Relaxed structures: Fm-3m Ag(100) on C2/c NdB3O6(10-1)

8 cells of Ag(100) on 1 of NdB3O6(10-1), with [010] along [101]; the film is strained by −1.0% and −3.5% in the plane and +3.1% along its normal. The learned potential PET-MAD placed the film on the substrate, for up to three pairs of terminations. DFT then relaxed up to 6 Å on each side of the interface, with the rest of the substrate held and the rest of the film rigid, and the same atoms of each slab alone.

The interface (48 Ag, 36 B, 12 Nd and 72 O atoms), relaxed in r2SCAN+rVV10:
168
Lattice="7.883 0 0 0 8.0825 0 0 0 44.8" pbc="T T F"
O 1.755 1.524 7.047
O 5.7 2.519 7.046
O 7.357 0.784 7.075
O 3.417 3.253 7.075
B 4.795 3.525 7.145
B 0.853 0.516 7.151
O 5.072 4.854 7.298
O 1.135 7.272 7.311
B 6.581 1.766 7.853
B 2.64 2.273 7.854
Nd 2.698 5.584 7.949
Nd 6.638 6.537 7.947
O 0.302 4.735 8.087
O 4.246 7.383 8.093
B 4.462 0.549 8.53
B 0.521 3.487 8.528
O 5.798 0.878 8.83
O 3.505 1.509 8.762
O 7.449 2.526 8.764
O 1.858 3.164 8.831
O 3.698 4.951 10.244
O 7.64 7.17 10.242
O 5.989 5.578 10.269
O 2.047 6.545 10.268
B 5.043 4.598 10.48
B 1.101 7.526 10.476
O 1.333 0.692 10.831
O 5.276 3.35 10.838
Nd 6.847 1.593 11.086
Nd 2.905 2.45 11.084
B 2.915 5.821 11.174
B 6.858 6.303 11.174
O 4.491 0.691 11.443
O 0.549 3.35 11.445
B 0.792 4.586 11.845
B 4.734 7.538 11.845
O 2.142 4.934 12.089
O 7.722 5.565 12.065
O 3.781 6.559 12.065
O 6.083 7.19 12.089
O 7.85 0.892 13.411
O 2.27 1.524 13.436
O 6.211 2.518 13.436
O 3.909 3.149 13.411
B 1.32 0.536 13.63
B 5.261 3.506 13.63
O 5.488 4.76 14.001
O 1.547 7.364 14.001
B 7.081 1.779 14.325
B 3.14 2.262 14.325
Nd 3.14 5.634 14.325
Nd 7.081 6.49 14.325
O 0.791 4.76 14.648
O 4.733 7.364 14.648
B 4.96 0.536 15.019
B 1.018 3.506 15.019
O 6.312 0.892 15.238
O 4.01 1.524 15.213
O 0.068 2.518 15.213
O 2.371 3.149 15.238
O 4.138 4.934 16.56
O 6.44 5.565 16.584
O 2.499 6.559 16.584
O 0.196 7.19 16.56
B 5.491 4.577 16.778
B 1.549 7.547 16.778
O 1.776 0.718 17.149
O 5.717 3.323 17.149
Nd 7.31 1.593 17.473
Nd 3.369 2.449 17.473
B 3.369 5.82 17.473
B 7.31 6.304 17.473
O 4.962 0.718 17.797
O 1.02 3.323 17.797
B 1.247 4.577 18.168
B 5.189 7.547 18.168
O 2.6 4.934 18.387
O 0.297 5.565 18.362
O 4.239 6.559 18.362
O 6.542 7.19 18.387
O 0.407 0.889 19.765
O 2.707 1.536 19.764
O 6.649 2.509 19.763
O 4.349 3.154 19.764
B 1.766 0.537 19.952
B 5.707 3.507 19.952
O 5.949 4.766 20.279
O 2.008 7.36 20.277
Nd 3.606 5.644 20.643
Nd 7.548 6.483 20.643
B 7.519 1.783 20.659
B 3.577 2.261 20.659
O 1.258 4.745 20.939
O 5.199 7.383 20.937
B 5.401 0.544 21.34
B 1.459 3.501 21.34
O 6.742 0.919 21.594
O 4.434 1.513 21.558
O 0.493 2.532 21.557
O 2.801 3.127 21.594
O 4.638 4.941 22.834
O 0.697 7.188 22.833
O 6.941 5.537 22.918
O 3 6.593 22.918
B 5.967 4.585 23.158
B 2.026 7.545 23.158
O 2.206 0.7 23.631
O 6.148 3.347 23.631
Nd 7.716 1.572 23.797
Nd 3.775 2.475 23.797
B 3.862 5.805 23.797
B 7.803 6.325 23.797
O 5.35 0.775 24.233
O 1.408 3.272 24.231
B 1.702 4.566 24.464
B 5.643 7.565 24.464
O 3.08 4.831 24.587
O 0.812 5.592 24.645
O 4.754 6.538 24.645
O 7.022 7.3 24.586
Ag 3.265 0.036 27.133
Ag 1.323 2.044 27.108
Ag 5.264 2.01 27.109
Ag 7.206 4.018 27.133
Ag 7.275 0.036 27.161
Ag 3.333 4.017 27.161
Ag 1.321 6.069 27.162
Ag 5.263 6.067 27.162
Ag 1.328 0.003 29.229
Ag 5.263 0.002 29.209
Ag 3.297 2.028 29.216
Ag 7.239 2.025 29.216
Ag 1.322 4.052 29.208
Ag 5.269 4.05 29.229
Ag 3.288 6.07 29.211
Ag 7.229 6.066 29.211
Ag 3.296 0.002 31.31
Ag 7.235 0 31.311
Ag 1.325 2.028 31.304
Ag 5.267 2.026 31.304
Ag 3.294 4.054 31.311
Ag 7.237 4.053 31.31
Ag 1.322 6.068 31.314
Ag 5.263 6.069 31.314
Ag 1.324 0.007 33.403
Ag 5.266 0.007 33.403
Ag 3.295 2.027 33.403
Ag 7.237 2.027 33.403
Ag 1.324 4.048 33.403
Ag 5.266 4.048 33.403
Ag 3.295 6.069 33.403
Ag 7.237 6.069 33.403
Ag 3.289 0.003 35.513
Ag 7.23 0.003 35.513
Ag 1.318 2.023 35.513
Ag 5.26 2.023 35.513
Ag 3.289 4.044 35.513
Ag 7.23 4.044 35.513
Ag 1.318 6.064 35.513
Ag 5.26 6.064 35.513
Ag 1.318 0.004 37.588
Ag 5.259 0.004 37.588
Ag 3.288 2.025 37.588
Ag 7.23 2.025 37.588
Ag 1.318 4.045 37.588
Ag 5.259 4.045 37.588
Ag 3.288 6.066 37.588
Ag 7.23 6.066 37.588

The slab of C2/c NdB3O6(10-1) alone (36 B, 12 Nd and 72 O atoms), relaxed in r2SCAN+rVV10:
120
Lattice="7.883 0 0 0 8.0825 0 0 0 32" pbc="T T F"
O 1.755 1.524 7.123
O 5.7 2.519 7.123
B 0.853 0.516 7.227
O 7.357 0.784 7.152
O 3.417 3.253 7.152
B 4.795 3.525 7.221
O 5.072 4.854 7.374
O 1.135 7.272 7.387
B 6.581 1.766 7.93
B 2.64 2.273 7.93
Nd 2.698 5.584 8.026
Nd 6.638 6.537 8.023
O 0.302 4.735 8.164
O 4.246 7.383 8.169
B 4.462 0.549 8.606
B 0.521 3.487 8.605
O 3.505 1.509 8.838
O 7.449 2.526 8.84
O 5.798 0.878 8.907
O 1.858 3.164 8.908
O 3.698 4.951 10.321
O 5.989 5.578 10.346
O 2.047 6.545 10.344
O 7.64 7.17 10.319
B 5.043 4.598 10.557
B 1.101 7.526 10.552
O 1.333 0.692 10.908
O 5.276 3.35 10.915
Nd 6.847 1.593 11.163
Nd 2.905 2.45 11.161
B 2.915 5.821 11.251
B 6.858 6.303 11.251
O 4.491 0.691 11.52
O 0.549 3.35 11.521
B 0.792 4.586 11.921
B 4.734 7.538 11.921
O 7.722 5.565 12.141
O 3.781 6.559 12.141
O 2.142 4.934 12.166
O 6.083 7.19 12.166
O 7.85 0.892 13.488
O 2.27 1.524 13.512
O 6.211 2.518 13.512
O 3.909 3.149 13.488
B 1.32 0.536 13.706
B 5.261 3.506 13.706
O 5.488 4.76 14.077
O 1.547 7.364 14.077
B 7.081 1.779 14.401
B 3.14 2.262 14.401
Nd 3.14 5.634 14.401
Nd 7.081 6.49 14.401
O 0.791 4.76 14.725
O 4.733 7.364 14.725
B 4.96 0.536 15.096
B 1.018 3.506 15.096
O 6.312 0.892 15.314
O 4.01 1.524 15.29
O 0.068 2.518 15.29
O 2.371 3.149 15.314
O 4.138 4.934 16.636
O 0.196 7.19 16.636
O 6.44 5.565 16.661
O 2.499 6.559 16.661
B 5.491 4.577 16.855
B 1.549 7.547 16.855
O 1.776 0.718 17.226
O 5.717 3.323 17.226
Nd 7.31 1.593 17.549
Nd 3.369 2.449 17.549
B 3.369 5.82 17.549
B 7.31 6.304 17.549
O 4.962 0.718 17.873
O 1.02 3.323 17.873
B 1.247 4.577 18.244
B 5.189 7.547 18.244
O 0.297 5.565 18.438
O 4.239 6.559 18.438
O 2.6 4.934 18.463
O 6.542 7.19 18.463
O 0.405 0.889 19.84
O 2.706 1.534 19.835
O 6.648 2.509 19.835
O 4.347 3.153 19.84
B 1.765 0.533 20.022
B 5.706 3.509 20.022
O 5.949 4.768 20.341
O 2.008 7.357 20.34
B 7.517 1.784 20.726
B 3.575 2.258 20.727
Nd 3.61 5.646 20.73
Nd 7.551 6.479 20.73
O 1.259 4.737 20.991
O 5.2 7.389 20.991
B 5.4 0.543 21.402
B 1.458 3.499 21.402
O 4.433 1.51 21.63
O 0.492 2.532 21.63
O 6.737 0.923 21.667
O 2.796 3.12 21.667
O 4.648 4.924 22.901
O 0.706 7.202 22.901
O 6.942 5.547 22.988
O 3.001 6.579 22.988
B 5.979 4.589 23.234
B 2.038 7.537 23.234
O 2.226 0.694 23.714
O 6.168 3.35 23.714
Nd 7.729 1.553 23.829
Nd 3.788 2.491 23.829
B 3.874 5.806 23.89
B 7.816 6.321 23.89
O 5.376 0.825 24.457
O 1.435 3.219 24.457
B 1.717 4.548 24.595
B 5.659 7.579 24.595
O 3.103 4.808 24.662
O 0.824 5.569 24.696
O 4.766 6.558 24.695
O 7.045 7.318 24.662

The strained slab of Fm-3m Ag(100) alone (48 Ag atoms), relaxed in r2SCAN+rVV10:
48
Lattice="7.883 0 0 0 8.0825 0 0 0 24" pbc="T T F"
Ag 3.286 0.007 6.763
Ag 7.228 0.007 6.763
Ag 1.315 2.027 6.763
Ag 5.257 2.027 6.763
Ag 3.286 4.048 6.763
Ag 7.228 4.048 6.763
Ag 1.315 6.069 6.763
Ag 5.257 6.069 6.763
Ag 1.316 0.006 8.839
Ag 5.258 0.006 8.839
Ag 3.287 2.027 8.839
Ag 7.228 2.027 8.839
Ag 1.316 4.047 8.839
Ag 5.258 4.047 8.839
Ag 3.287 6.068 8.839
Ag 7.228 6.068 8.839
Ag 3.289 0.007 10.947
Ag 7.231 0.007 10.947
Ag 1.318 2.027 10.947
Ag 5.26 2.027 10.947
Ag 3.289 4.048 10.947
Ag 7.231 4.048 10.947
Ag 1.318 6.069 10.947
Ag 5.26 6.069 10.947
Ag 1.32 0.007 13.052
Ag 5.262 0.007 13.052
Ag 3.291 2.028 13.052
Ag 7.232 2.028 13.052
Ag 1.32 4.049 13.052
Ag 5.262 4.049 13.052
Ag 3.291 6.069 13.052
Ag 7.232 6.069 13.052
Ag 3.285 0.003 15.162
Ag 7.226 0.003 15.162
Ag 1.314 2.024 15.162
Ag 5.256 2.024 15.162
Ag 3.285 4.045 15.162
Ag 7.226 4.045 15.162
Ag 1.314 6.065 15.162
Ag 5.256 6.065 15.162
Ag 1.314 0.005 17.237
Ag 5.255 0.005 17.237
Ag 3.284 2.025 17.237
Ag 7.226 2.025 17.237
Ag 1.314 4.046 17.237
Ag 5.255 4.046 17.237
Ag 3.284 6.066 17.237
Ag 7.226 6.066 17.237
